Relaxed surfaces of Lu2Co2P2N (C2/m)

Miller indices refer to the conventional cell with roughly a = 10.4 Å, b = 3.6 Å, c = 6.5 Å, beta = 124.0°. A slab's termination, or an adsorbate's site, needn't be the most stable one. Unless it was free, the lattice is the bulk crystal's, which may come from another functional.

A (001) slab (6 Co, 6 Lu, 3 N and 6 P atoms, net moment 7.1 μB), relaxed in r2SCAN:
21
Lattice="3.6296 0 0 -1.8148 5.1811 0 0 0 28.5903" pbc="T T F"
P 1.815 2.459 7.579
Lu 0 4.676 7.787
Co 0 1.87 8.738
N 0 0.012 9.116
Co 1.815 3.41 9.787
Lu 1.815 0.569 10.674
P 0 2.88 10.808
P 0 1.217 12.689
Lu 1.815 3.538 12.84
Co 1.815 0.694 13.764
N 0 4.067 14.295
Co 0 2.26 14.826
Lu 1.815 4.596 15.75
P 1.815 1.737 15.902
P 1.815 0.074 17.782
Lu 0 2.385 17.916
Co 1.815 4.725 18.804
N 1.815 2.941 19.474
Co 1.815 1.084 19.853
Lu 0 3.458 20.804
P 0 0.494 21.012
